Relaxed structures: GeBi4STe6

In GeBi4STe6, every Bi atom was replaced by Sc, As or In. Each began in the structure of GeBi4STe6, and the atoms and the lattice relaxed within its symmetry.

GeBi4STe6 (P-3m1), relaxed in rev-vdW-DF2 (Quantum ESPRESSO):
{"group": "P-3m1", "cell": {"a": 4.333, "c": 23.864}, "sites": [["Bi", "2d", "1/3", "2/3", 0.1586], ["Bi", "2d", "1/3", "2/3", 0.4284], ["Ge", "1a", 0, 0, 0], ["S", "1b", 0, 0, 0.5], ["Te", "2c", 0, 0, 0.2328], ["Te", "2d", "1/3", "2/3", 0.6458], ["Te", "2d", "1/3", "2/3", 0.93]]}

GeSc4STe6 (P-3m1), relaxed in rev-vdW-DF2 (Quantum ESPRESSO):
{"group": "P-3m1", "cell": {"a": 4.045, "c": 23.402}, "sites": [["Ge", "1a", 0, 0, 0], ["S", "1b", 0, 0, 0.5], ["Sc", "2d", "1/3", "2/3", 0.1596], ["Sc", "2d", "1/3", "2/3", 0.4342], ["Te", "2c", 0, 0, 0.2269], ["Te", "2d", "1/3", "2/3", 0.6346], ["Te", "2d", "1/3", "2/3", 0.923]]}

GeAs4STe6 (P-3m1), relaxed in rev-vdW-DF2 (Quantum ESPRESSO):
{"group": "P-3m1", "cell": {"a": 4.044, "c": 22.741}, "sites": [["As", "2d", "1/3", "2/3", 0.1619], ["As", "2d", "1/3", "2/3", 0.4335], ["Ge", "1a", 0, 0, 0], ["S", "1b", 0, 0, 0.5], ["Te", "2c", 0, 0, 0.2322], ["Te", "2d", "1/3", "2/3", 0.637], ["Te", "2d", "1/3", "2/3", 0.9213]]}

GeIn4STe6 (P-3m1), unstable to distortion according to a learned potential, relaxed in rev-vdW-DF2 (Quantum ESPRESSO):
{"group": "P-3m1", "cell": {"a": 4.226, "c": 22.924}, "sites": [["Ge", "1a", 0, 0, 0], ["In", "2d", "1/3", "2/3", 0.1628], ["In", "2d", "1/3", "2/3", 0.4264], ["S", "1b", 0, 0, 0.5], ["Te", "2c", 0, 0, 0.2295], ["Te", "2d", "1/3", "2/3", 0.6405], ["Te", "2d", "1/3", "2/3", 0.9262]]}

GeIn4STe6 (P-3m1), held on the lattice of GeBi4STe6, relaxed in r2SCAN+rVV10 (VASP):
{"group": "P-3m1", "cell": {"a": 4.305, "c": 24.098}, "sites": [["Ge", "1a", 0, 0, 0], ["In", "2d", "1/3", "2/3", 0.1532], ["In", "2d", "1/3", "2/3", 0.4291], ["S", "1b", 0, 0, 0.5], ["Te", "2c", 0, 0, 0.2139], ["Te", "2d", "1/3", "2/3", 0.6311], ["Te", "2d", "1/3", "2/3", 0.9314]]}

GeIn4STe6 (P-3m1), held on the lattice of GeBi4STe6, relaxed in rev-vdW-DF2 (Quantum ESPRESSO):
{"group": "P-3m1", "cell": {"a": 4.334, "c": 23.803}, "sites": [["Ge", "1a", 0, 0, 0], ["In", "2d", "1/3", "2/3", 0.1567], ["In", "2d", "1/3", "2/3", 0.428], ["S", "1b", 0, 0, 0.5], ["Te", "2c", 0, 0, 0.219], ["Te", "2d", "1/3", "2/3", 0.6342], ["Te", "2d", "1/3", "2/3", 0.9298]]}
